Relaxed structures from a DFT study of Bi on Se's site in free-standing monolayer InSe

They can include metastable forms and reference structures, such as a clean host or a free molecule. Learned potentials proposed many of the starting structures, and made any amorphous part.

A slab (BiIn72Se71, charge +1), relaxed in rev-vdW-DF2:
144
Lattice="24.2958 0 0 -12.1479 21.0408 0 0 0 21" pbc="T T F"
Se 20.145 2.266 7.431
Se 0.109 2.365 7.436
Se 16.149 2.311 7.546
Se -1.965 5.848 7.521
Se 6.14 5.858 7.533
Se 6.012 19.829 7.538
Se 10.096 19.873 7.544
Se 8.109 2.333 7.582
Se 12.136 2.325 7.575
Se 4.062 2.363 7.587
Se 2.09 5.842 7.576
Se 14.197 5.849 7.596
Se 18.224 5.84 7.602
Se 10.166 5.853 7.576
Se 0.01 9.341 7.595
Se 4.076 9.392 7.552
Se 8.136 9.379 7.576
Se 12.181 9.37 7.608
Se 16.214 9.36 7.639
Se -2.041 12.835 7.627
Se 2.009 12.84 7.606
Se 6.085 12.883 7.578
Se 10.148 12.885 7.603
Se 14.189 12.875 7.642
Se -4.073 16.346 7.629
Se -0.034 16.338 7.605
Se 4.014 16.338 7.58
Se 8.093 16.374 7.578
Se 12.16 16.386 7.616
Se 1.977 19.842 7.576
Se -10.116 19.891 7.606
Se -6.083 19.868 7.602
Se -2.053 19.853 7.602
Se -4.041 9.337 7.67
Se -6.08 12.846 7.666
Se -8.116 16.377 7.659
In 22.26 3.407 8.534
In -0.024 0.06 8.76
In 18.181 3.459 8.81
In -3.989 6.949 8.802
In 4.135 7.049 8.814
In 4.003 21.011 8.845
In 8.034 20.998 8.806
In 4.066 0.033 8.884
In 8.086 0.005 8.892
In 2.064 3.528 8.926
In 6.1 3.536 8.854
In 10.127 3.515 8.869
In 14.149 3.498 8.865
In 0.075 7.002 8.853
In 8.144 7.035 8.854
In 12.17 7.026 8.885
In 16.195 7.019 8.906
In -1.988 10.513 8.923
In 2.049 10.504 8.888
In 6.105 10.544 8.858
In 10.149 10.543 8.887
In 14.183 10.536 8.924
In -4.047 14.021 8.935
In -0.009 14.01 8.906
In 4.044 14.009 8.881
In 8.107 14.04 8.878
In 12.157 14.049 8.914
In -6.076 17.546 8.922
In -2.044 17.522 8.904
In 1.996 17.509 8.879
In 6.04 17.504 8.857
In 10.112 17.542 8.866
In -10.136 17.57 8.926
In -0.029 21.031 8.877
In 18.219 10.517 8.956
In -8.098 14.041 8.952
In 22.083 3.106 11.303
In 24.085 0.24 11.573
In 18.122 3.453 11.613
In 20.181 6.938 11.639
In 4.214 7.101 11.609
In 7.969 20.956 11.619
In 8.065 0.013 11.701
In 4.027 0.07 11.686
In 10.126 3.518 11.676
In 14.132 3.495 11.671
In 6.117 3.56 11.66
In 0.153 6.922 11.655
In 8.17 7.046 11.661
In 12.177 7.03 11.692
In 16.193 7.015 11.715
In -1.99 10.47 11.724
In 2.041 10.472 11.701
In 14.186 10.541 11.733
In 6.122 10.566 11.665
In 10.155 10.553 11.694
In -4.047 14.014 11.741
In -0.015 13.995 11.714
In 4.035 13.995 11.689
In 8.11 14.051 11.686
In 12.157 14.068 11.723
In -2.053 17.522 11.712
In 1.986 17.503 11.687
In 6.024 17.487 11.664
In -6.093 17.559 11.728
In 10.103 17.557 11.673
In -10.19 17.658 11.738
In -0.043 21.03 11.684
In 3.98 21.005 11.653
In 2.024 3.545 11.758
In 18.23 10.496 11.765
In -8.11 14.066 11.761
Se 20.138 2.272 12.881
Se -1.652 5.266 12.874
Se 2.238 5.947 12.929
Se 10.063 19.935 12.918
Se -10.299 20.128 12.91
Se 12.129 2.329 12.976
Se 16.146 2.303 12.953
Se 4.105 2.396 12.972
Se 8.104 2.359 12.972
Se 14.189 5.824 12.987
Se 18.24 5.763 12.973
Se 6.157 5.886 12.96
Se 10.162 5.854 12.972
Se -3.998 9.219 12.997
Se 0.012 9.238 12.983
Se 16.201 9.331 13.035
Se 4.118 9.389 12.968
Se 8.13 9.377 12.963
Se 12.162 9.36 12.999
Se -6.074 12.847 13.036
Se -2.028 12.804 13.018
Se 2.013 12.811 12.984
Se 6.092 12.884 12.979
Se 10.13 12.889 12.991
Se 14.165 12.879 13.031
Se -0.028 16.338 12.994
Se 4.013 16.332 12.975
Se -8.156 16.447 13.012
Se -4.077 16.361 13.016
Se 8.083 16.396 12.968
Se 12.116 16.426 13.006
Se 1.977 19.847 12.968
Se 5.991 19.825 12.956
Se -6.127 19.906 12.998
Se -2.063 19.869 12.987
Bi -0.195 2.858 13.569

A slab (BiIn72Se71, net moment 1 μB), relaxed in rev-vdW-DF2:
144
Lattice="24.2958 0 0 -12.1479 21.0408 0 0 0 21" pbc="T T F"
Se 8.11 2.341 7.495
Se 12.15 2.337 7.491
Se 16.19 2.33 7.483
Se 20.241 2.319 7.484
Se 0.057 2.363 7.487
Se 4.047 2.363 7.524
Se -2.007 5.832 7.516
Se 2.047 5.832 7.517
Se 14.18 5.845 7.495
Se 18.23 5.843 7.495
Se 6.096 5.856 7.486
Se 10.136 5.85 7.498
Se -4.045 9.34 7.501
Se 0.006 9.345 7.492
Se 4.059 9.361 7.49
Se 8.111 9.359 7.497
Se 12.157 9.356 7.499
Se 16.202 9.351 7.497
Se -6.079 12.857 7.498
Se -2.029 12.852 7.488
Se 2.021 12.852 7.493
Se 6.074 12.861 7.489
Se 10.128 12.863 7.496
Se 14.175 12.862 7.499
Se -8.108 16.375 7.507
Se -4.06 16.367 7.492
Se -0.011 16.361 7.488
Se 4.037 16.357 7.49
Se 8.088 16.361 7.483
Se 12.152 16.37 7.498
Se -10.13 19.892 7.526
Se -6.08 19.881 7.499
Se -2.035 19.874 7.497
Se 2.01 19.866 7.49
Se 6.054 19.859 7.483
Se 10.107 19.873 7.486
In 4.057 0.025 8.798
In 8.093 0.008 8.791
In 12.139 0 8.783
In 24.27 0.032 8.77
In -2.002 3.468 8.752
In 6.09 3.523 8.783
In 10.131 3.511 8.786
In 14.173 3.505 8.78
In 18.218 3.496 8.765
In -4.036 7 8.787
In 0.028 7.011 8.79
In 4.071 7.022 8.778
In 8.112 7.021 8.788
In 12.158 7.018 8.788
In 16.203 7.013 8.784
In -6.068 10.517 8.786
In -2.017 10.515 8.781
In 2.029 10.514 8.785
In 6.082 10.525 8.782
In 10.132 10.526 8.789
In 14.18 10.524 8.788
In -8.099 14.033 8.79
In -4.05 14.028 8.778
In -0.005 14.023 8.777
In 4.046 14.02 8.781
In 8.097 14.027 8.78
In 12.15 14.031 8.787
In -10.13 17.55 8.795
In -6.077 17.545 8.788
In -2.033 17.533 8.78
In 2.013 17.528 8.778
In 6.061 17.525 8.777
In 10.112 17.532 8.767
In 4.035 21.034 8.777
In 8.075 21.024 8.779
In 2.05 3.524 8.895
In 4.048 0.037 11.601
In 8.088 0.01 11.6
In 12.133 -0.001 11.589
In 24.168 0.085 11.582
In 22.291 3.364 11.563
In 6.121 3.534 11.585
In 10.14 3.512 11.592
In 14.167 3.505 11.586
In 18.188 3.496 11.569
In -4.032 6.98 11.597
In 0.034 7 11.594
In 4.098 7.047 11.58
In 8.122 7.027 11.594
In 12.162 7.02 11.595
In 16.204 7.013 11.59
In -6.064 10.512 11.594
In -2.018 10.511 11.587
In 2.029 10.51 11.594
In 6.088 10.533 11.588
In 10.136 10.528 11.595
In 14.182 10.525 11.595
In -8.101 14.039 11.597
In -4.051 14.028 11.584
In -0.008 14.02 11.584
In 4.041 14.016 11.588
In 8.093 14.02 11.586
In 12.152 14.031 11.594
In -6.082 17.546 11.594
In -2.036 17.532 11.586
In 2.008 17.525 11.585
In 6.052 17.515 11.585
In 10.094 17.502 11.571
In 14.149 17.564 11.605
In 4.022 21.031 11.584
In 8.047 21.007 11.586
In 1.984 3.497 11.719
Se -1.983 5.753 12.836
Se -10.185 19.95 12.845
Se 8.128 2.345 12.889
Se 12.154 2.334 12.884
Se 16.179 2.326 12.877
Se 20.196 2.313 12.857
Se 4.132 2.362 12.889
Se 10.143 5.85 12.884
Se 14.184 5.842 12.88
Se 18.227 5.826 12.873
Se 2.089 5.92 12.888
Se 6.105 5.865 12.887
Se -4.036 9.328 12.878
Se -0.002 9.342 12.882
Se 16.206 9.349 12.883
Se 4.071 9.378 12.885
Se 8.112 9.365 12.883
Se 12.16 9.357 12.886
Se -6.073 12.857 12.876
Se -2.032 12.851 12.874
Se 2.014 12.852 12.876
Se 6.072 12.864 12.884
Se 10.125 12.867 12.882
Se 14.176 12.863 12.886
Se 8.076 16.35 12.879
Se -8.113 16.386 12.885
Se -4.06 16.363 12.877
Se -0.015 16.357 12.875
Se 4.028 16.353 12.876
Se 12.132 16.374 12.879
Se 6.031 19.848 12.881
Se 10.066 19.824 12.865
Se -6.087 19.878 12.889
Se -2.037 19.868 12.879
Se 2.003 19.861 12.877
Bi 0.024 2.346 13.517

A slab (BiIn72Se71, charge -1), relaxed in rev-vdW-DF2:
144
Lattice="24.2958 0 0 -12.1479 21.0408 0 0 0 21" pbc="T T F"
Se 8.09 2.339 7.44
Se 12.148 2.339 7.425
Se 16.206 2.339 7.441
Se 6.066 5.84 7.448
Se 10.121 5.846 7.435
Se 14.175 5.846 7.435
Se -4.046 9.343 7.441
Se 4.046 9.344 7.441
Se 8.099 9.349 7.435
Se 16.197 9.349 7.435
Se 12.148 9.351 7.433
Se -6.075 12.857 7.425
Se -2.025 12.851 7.431
Se 2.025 12.851 7.431
Se 6.075 12.858 7.426
Se 10.126 12.86 7.436
Se 14.17 12.86 7.435
Se -8.104 16.372 7.442
Se -4.056 16.368 7.431
Se 0 16.365 7.422
Se 4.056 16.369 7.432
Se 8.103 16.372 7.441
Se 12.148 16.374 7.45
Se -2.031 19.876 7.431
Se 2.031 19.876 7.431
Se 4.008 2.349 7.528
Se 20.287 2.35 7.526
Se -2.015 5.803 7.527
Se 2.014 5.804 7.527
Se 18.23 5.84 7.451
Se 0 9.328 7.463
Se -10.153 19.9 7.526
Se -6.094 19.883 7.461
Se 6.094 19.883 7.465
Se 10.153 19.9 7.528
Se -0.001 2.338 7.636
In 8.09 0.003 8.732
In 12.148 0.001 8.714
In 16.205 0.003 8.733
In 10.12 3.503 8.718
In 14.176 3.504 8.718
In 8.09 7.009 8.728
In 12.148 7.012 8.722
In 16.205 7.009 8.729
In -6.07 10.519 8.719
In -2.023 10.512 8.733
In 2.023 10.512 8.733
In 6.069 10.519 8.719
In 10.122 10.521 8.722
In 14.174 10.521 8.722
In -8.097 14.031 8.719
In -4.051 14.026 8.714
In 0 14.025 8.712
In 4.05 14.026 8.714
In 8.097 14.032 8.719
In 12.148 14.037 8.729
In -6.08 17.541 8.732
In -2.026 17.535 8.712
In 2.026 17.535 8.712
In 6.081 17.539 8.734
In 4.037 0.006 8.796
In 20.259 0.009 8.797
In 6.064 3.504 8.751
In 18.232 3.502 8.752
In -4.04 7.006 8.752
In 0 6.998 8.796
In 4.041 7.006 8.75
In -10.126 17.545 8.752
In 10.125 17.544 8.752
In 0 0.001 8.953
In -2.025 3.506 8.956
In 2.023 3.507 8.956
In 8.101 0.002 11.539
In 12.148 0.001 11.52
In 16.193 0.002 11.54
In 10.132 3.505 11.523
In 14.164 3.505 11.523
In 8.097 7.013 11.534
In 12.148 7.015 11.527
In 16.198 7.013 11.535
In -6.077 10.528 11.524
In -2.028 10.523 11.54
In 2.028 10.522 11.54
In 6.077 10.529 11.524
In 10.124 10.52 11.527
In 14.171 10.52 11.527
In -8.093 14.02 11.524
In -4.05 14.027 11.52
In 0 14.028 11.518
In 4.05 14.027 11.52
In 8.093 14.021 11.524
In 12.148 14.03 11.535
In -6.074 17.531 11.539
In -2.024 17.533 11.517
In 2.024 17.533 11.518
In 6.075 17.53 11.541
In 4.051 -0.001 11.603
In 20.246 0.001 11.605
In 6.098 3.506 11.552
In 18.198 3.504 11.553
In -4.058 7.034 11.553
In 0 7.014 11.604
In 4.06 7.034 11.552
In -10.111 17.515 11.553
In 10.11 17.515 11.553
In 0.001 0.093 11.783
In -1.946 3.461 11.787
In 1.944 3.461 11.786
Se 8.138 2.336 12.831
Se 12.148 2.334 12.815
Se 16.157 2.336 12.833
Se 10.129 5.844 12.815
Se 14.166 5.844 12.816
Se 6.09 5.854 12.837
Se 18.206 5.854 12.836
Se -4.067 9.387 12.832
Se 0 9.391 12.844
Se 4.067 9.386 12.832
Se 8.101 9.356 12.816
Se 12.148 9.351 12.818
Se 16.194 9.357 12.816
Se -6.07 12.86 12.816
Se -2.024 12.871 12.813
Se 2.024 12.871 12.813
Se 6.071 12.86 12.816
Se 10.12 12.853 12.815
Se 14.176 12.853 12.816
Se -8.077 16.332 12.831
Se 8.077 16.331 12.833
Se 12.148 16.347 12.838
Se -4.038 16.359 12.812
Se 0 16.365 12.806
Se 4.038 16.359 12.813
Se -6.04 19.852 12.845
Se -2.014 19.865 12.812
Se 2.013 19.865 12.813
Se 6.04 19.853 12.843
Se 4.151 2.33 12.887
Se 20.145 2.331 12.891
Se -2.068 5.936 12.891
Se 2.069 5.936 12.889
Se -10.066 19.789 12.889
Se 10.067 19.789 12.888
Bi -0.001 2.337 13.578
